Relaxed structures: Y3Sc5O4

In Y3Sc5O4, every Sc atom was replaced by Ga, Lu or Bi. Each began in the structure of Y3Sc5O4, and the atoms and the lattice relaxed within its symmetry.

Y3Sc5O4 (C2), relaxed in r2SCAN+D3(BJ)-ATM:
{"group": "C2", "cell": {"a": 6.399, "b": 10.08, "c": 6.394, "beta": 92.64}, "sites": [["O", "2a", 0, 0.4921, 0], ["O", "2b", 0, 0.0051, 0.5], ["O", "4c", 0.2343, 0.2546, 0.2433], ["Sc", "2a", 0, 0.2666, 0], ["Sc", "2a", 0, 0.7287, 0], ["Sc", "2b", 0, 0.2314, 0.5], ["Sc", "4c", 0.2405, 0.4831, 0.2566], ["Y", "2b", 0, 0.7656, 0.5], ["Y", "4c", 0.2401, 0.0176, 0.2404]]}

Y3Sc5O4 (C2), relaxed in HSEsol:
{"group": "C2", "cell": {"a": 6.348, "b": 10.037, "c": 6.344, "beta": 92.75}, "sites": [["O", "2a", 0, 0.4918, 0], ["O", "2b", 0, 0.0055, 0.5], ["O", "4c", 0.2342, 0.2548, 0.2428], ["Sc", "2a", 0, 0.2657, 0], ["Sc", "2a", 0, 0.7279, 0], ["Sc", "2b", 0, 0.2311, 0.5], ["Sc", "4c", 0.2418, 0.4829, 0.2552], ["Y", "2b", 0, 0.7666, 0.5], ["Y", "4c", 0.2413, 0.018, 0.2421]]}

Y3Ga5O4 (C2), unstable to distortion according to a learned potential, relaxed in PBEsol:
{"group": "C2", "cell": {"a": 6.389, "b": 11.255, "c": 6.585, "beta": 118.64}, "sites": [["Ga", "2a", 0, 0.1809, 0], ["Ga", "2a", 0, 0.6987, 0], ["Ga", "2b", 0, 0.7054, 0.5], ["Ga", "4c", 0.1616, 0.5191, 0.7266], ["O", "2a", 0, 0.521, 0], ["O", "2b", 0, 0.0614, 0.5], ["O", "4c", 0.2042, 0.8361, 0.5179], ["Y", "2b", 0, 0.2537, 0.5], ["Y", "4c", 0.146, 0.9342, 0.7826]]}

Y3Ga5O4 (C2), unstable to distortion according to a learned potential, relaxed in r2SCAN+D3(BJ)-ATM:
{"group": "C2", "cell": {"a": 6.441, "b": 11.279, "c": 6.619, "beta": 118.85}, "sites": [["Ga", "2a", 0, 0.3038, 0], ["Ga", "2a", 0, 0.8215, 0], ["Ga", "2b", 0, 0.7936, 0.5], ["Ga", "4c", 0.0637, 0.9778, 0.725], ["O", "2a", 0, 0.4787, 0], ["O", "2b", 0, 0.4387, 0.5], ["O", "4c", 0.1824, 0.6657, 0.4779], ["Y", "2b", 0, 0.2451, 0.5], ["Y", "4c", 0.139, 0.5658, 0.7833]]}

Y3Ga5O4 (C2), unstable to distortion according to a learned potential, relaxed in HSE06:
{"group": "C2", "cell": {"a": 6.475, "b": 11.309, "c": 6.69, "beta": 118.72}, "sites": [["Ga", "2a", 0, 0.304, 0], ["Ga", "2a", 0, 0.8195, 0], ["Ga", "2b", 0, 0.7937, 0.5], ["Ga", "4c", 0.0626, 0.9794, 0.7273], ["O", "2a", 0, 0.4792, 0], ["O", "2b", 0, 0.438, 0.5], ["O", "4c", 0.1851, 0.6663, 0.4838], ["Y", "2b", 0, 0.2448, 0.5], ["Y", "4c", 0.1287, 0.5647, 0.7788]]}

Y3Ga5O4 (C2), unstable to distortion according to a learned potential, relaxed in HSEsol:
{"group": "C2", "cell": {"a": 6.387, "b": 11.229, "c": 6.595, "beta": 118.71}, "sites": [["Ga", "2a", 0, 0.18, 0], ["Ga", "2a", 0, 0.6959, 0], ["Ga", "2b", 0, 0.7069, 0.5], ["Ga", "4c", 0.161, 0.5212, 0.7265], ["O", "2a", 0, 0.5209, 0], ["O", "2b", 0, 0.0614, 0.5], ["O", "4c", 0.2023, 0.8345, 0.5176], ["Y", "2b", 0, 0.2543, 0.5], ["Y", "4c", 0.1459, 0.9346, 0.7813]]}

Y3Lu5O4 (C2), relaxed in PBEsol:
{"group": "C2", "cell": {"a": 6.571, "b": 10.213, "c": 6.567, "beta": 91.09}, "sites": [["Lu", "2a", 0, 0.2624, 0], ["Lu", "2a", 0, 0.7343, 0], ["Lu", "2b", 0, 0.2347, 0.5], ["Lu", "4c", 0.2487, 0.4864, 0.2509], ["O", "2a", 0, 0.496, 0], ["O", "2b", 0, 0.002, 0.5], ["O", "4c", 0.2437, 0.252, 0.246], ["Y", "2b", 0, 0.7641, 0.5], ["Y", "4c", 0.2474, 0.0148, 0.2478]]}

Y3Lu5O4 (C2), relaxed in r2SCAN+D3(BJ)-ATM:
{"group": "C2", "cell": {"a": 6.593, "b": 10.367, "c": 6.588, "beta": 91.24}, "sites": [["Lu", "2a", 0, 0.2626, 0], ["Lu", "2a", 0, 0.7328, 0], ["Lu", "2b", 0, 0.2337, 0.5], ["Lu", "4c", 0.2484, 0.4854, 0.2509], ["O", "2a", 0, 0.4952, 0], ["O", "2b", 0, 0.0026, 0.5], ["O", "4c", 0.2435, 0.2524, 0.2456], ["Y", "2b", 0, 0.7654, 0.5], ["Y", "4c", 0.2474, 0.016, 0.248]]}

Y3Lu5O4 (C2), relaxed in HSE06:
{"group": "C2", "cell": {"a": 6.623, "b": 10.488, "c": 6.62, "beta": 91.26}, "sites": [["Lu", "2a", 0, 0.2625, 0], ["Lu", "2a", 0, 0.7325, 0], ["Lu", "2b", 0, 0.2332, 0.5], ["Lu", "4c", 0.2485, 0.485, 0.2506], ["O", "2a", 0, 0.4959, 0], ["O", "2b", 0, 0.002, 0.5], ["O", "4c", 0.2446, 0.2518, 0.246], ["Y", "2b", 0, 0.7664, 0.5], ["Y", "4c", 0.2478, 0.0169, 0.2488]]}

Y3Lu5O4 (C2), relaxed in HSEsol:
{"group": "C2", "cell": {"a": 6.561, "b": 10.367, "c": 6.557, "beta": 91.16}, "sites": [["Lu", "2a", 0, 0.2632, 0], ["Lu", "2a", 0, 0.732, 0], ["Lu", "2b", 0, 0.2328, 0.5], ["Lu", "4c", 0.2487, 0.4845, 0.2505], ["O", "2a", 0, 0.496, 0], ["O", "2b", 0, 0.002, 0.5], ["O", "4c", 0.2447, 0.2519, 0.246], ["Y", "2b", 0, 0.7666, 0.5], ["Y", "4c", 0.2479, 0.0172, 0.2487]]}

Y3Bi5O4 (C2), unstable to distortion according to a learned potential, relaxed in PBEsol:
{"group": "C2", "cell": {"a": 6.931, "b": 12.084, "c": 6.936, "beta": 105.48}, "sites": [["Bi", "2a", 0, 0.1843, 0], ["Bi", "2a", 0, 0.7725, 0], ["Bi", "2b", 0, 0.6738, 0.5], ["Bi", "4c", 0.2459, 0.4927, 0.7789], ["O", "2a", 0, 0.4883, 0], ["O", "2b", 0, 0.0471, 0.5], ["O", "4c", 0.1971, 0.3359, 0.4092], ["Y", "2b", 0, 0.2307, 0.5], ["Y", "4c", 0.2444, 0.973, 0.7354]]}

Y3Bi5O4 (C2), unstable to distortion according to a learned potential, relaxed in r2SCAN+D3(BJ)-ATM:
{"group": "C2", "cell": {"a": 7.018, "b": 12.329, "c": 6.943, "beta": 104.83}, "sites": [["Bi", "2a", 0, 0.1817, 0], ["Bi", "2a", 0, 0.7953, 0], ["Bi", "2b", 0, 0.6656, 0.5], ["Bi", "4c", 0.2357, 0.4979, 0.7928], ["O", "2a", 0, 0.4852, 0], ["O", "2b", 0, 0.042, 0.5], ["O", "4c", 0.1913, 0.3371, 0.4208], ["Y", "2b", 0, 0.2263, 0.5], ["Y", "4c", 0.2418, 0.9669, 0.7267]]}

Y3Bi5O4 (C2), unstable to distortion according to a learned potential, relaxed in HSE06:
{"group": "C2", "cell": {"a": 7.069, "b": 12.36, "c": 7.047, "beta": 106.32}, "sites": [["Bi", "2a", 0, 0.1848, 0], ["Bi", "2a", 0, 0.798, 0], ["Bi", "2b", 0, 0.6596, 0.5], ["Bi", "4c", 0.2354, 0.4998, 0.8062], ["O", "2a", 0, 0.485, 0], ["O", "2b", 0, 0.0439, 0.5], ["O", "4c", 0.1909, 0.3355, 0.4217], ["Y", "2b", 0, 0.2274, 0.5], ["Y", "4c", 0.243, 0.9653, 0.7193]]}

Y3Bi5O4 (C2), unstable to distortion according to a learned potential, relaxed in HSEsol:
{"group": "C2", "cell": {"a": 6.967, "b": 12.213, "c": 6.913, "beta": 105.32}, "sites": [["Bi", "2a", 0, 0.1825, 0], ["Bi", "2a", 0, 0.7945, 0], ["Bi", "2b", 0, 0.6655, 0.5], ["Bi", "4c", 0.2344, 0.4979, 0.7963], ["O", "2a", 0, 0.4848, 0], ["O", "2b", 0, 0.0433, 0.5], ["O", "4c", 0.195, 0.3365, 0.4237], ["Y", "2b", 0, 0.227, 0.5], ["Y", "4c", 0.2415, 0.9668, 0.7245]]}

Y3Bi5O4 (C2), held on the lattice of Y3Sc5O4, relaxed in r2SCAN:
{"group": "C2", "cell": {"a": 6.417, "b": 10.124, "c": 6.412, "beta": 92.73}, "sites": [["Bi", "2a", 0, 0.2587, 0], ["Bi", "2a", 0, 0.7764, 0], ["Bi", "2b", 0, 0.2991, 0.5], ["Bi", "4c", 0.2471, 0.0324, 0.7377], ["O", "2a", 0, 0.5408, 0], ["O", "2b", 0, 0.9614, 0.5], ["O", "4c", 0.2251, 0.6886, 0.7373], ["Y", "2b", 0, 0.7479, 0.5], ["Y", "4c", 0.2417, 0.9868, 0.2246]]}

Y3Bi5O4 (C2), held on the lattice of Y3Sc5O4, relaxed in PBEsol:
{"group": "C2", "cell": {"a": 6.381, "b": 9.928, "c": 6.377, "beta": 92.71}, "sites": [["Bi", "2a", 0, 0.2618, 0], ["Bi", "2a", 0, 0.7781, 0], ["Bi", "2b", 0, 0.2939, 0.5], ["Bi", "4c", 0.2456, 0.0337, 0.7401], ["O", "2a", 0, 0.5371, 0], ["O", "2b", 0, 0.9615, 0.5], ["O", "4c", 0.2278, 0.6913, 0.7382], ["Y", "2b", 0, 0.7464, 0.5], ["Y", "4c", 0.2435, 0.9856, 0.23]]}

Y3Bi5O4 (C2), held on the lattice of Y3Sc5O4, relaxed in r2SCAN+D3(BJ)-ATM:
{"group": "C2", "cell": {"a": 6.399, "b": 10.08, "c": 6.394, "beta": 92.64}, "sites": [["Bi", "2a", 0, 0.2589, 0], ["Bi", "2a", 0, 0.7768, 0], ["Bi", "2b", 0, 0.2981, 0.5], ["Bi", "4c", 0.2472, 0.0322, 0.738], ["O", "2a", 0, 0.5415, 0], ["O", "2b", 0, 0.9615, 0.5], ["O", "4c", 0.2259, 0.6892, 0.7378], ["Y", "2b", 0, 0.7475, 0.5], ["Y", "4c", 0.242, 0.9864, 0.2255]]}

Y3Bi5O4 (C2), held on the lattice of Y3Sc5O4, relaxed in HSE06:
{"group": "C2", "cell": {"a": 6.4, "b": 10.148, "c": 6.397, "beta": 92.91}, "sites": [["Bi", "2a", 0, 0.2592, 0], ["Bi", "2a", 0, 0.7743, 0], ["Bi", "2b", 0, 0.2998, 0.5], ["Bi", "4c", 0.248, 0.031, 0.7366], ["O", "2a", 0, 0.5425, 0], ["O", "2b", 0, 0.9613, 0.5], ["O", "4c", 0.2229, 0.6883, 0.7384], ["Y", "2b", 0, 0.7486, 0.5], ["Y", "4c", 0.2401, 0.9878, 0.2226]]}

Y3Bi5O4 (C2), held on the lattice of Y3Sc5O4, relaxed in HSEsol:
{"group": "C2", "cell": {"a": 6.349, "b": 10.036, "c": 6.345, "beta": 92.74}, "sites": [["Bi", "2a", 0, 0.26, 0], ["Bi", "2a", 0, 0.7747, 0], ["Bi", "2b", 0, 0.2972, 0.5], ["Bi", "4c", 0.2483, 0.0306, 0.7371], ["O", "2a", 0, 0.544, 0], ["O", "2b", 0, 0.9613, 0.5], ["O", "4c", 0.224, 0.6898, 0.7403], ["Y", "2b", 0, 0.7478, 0.5], ["Y", "4c", 0.2406, 0.9872, 0.2244]]}
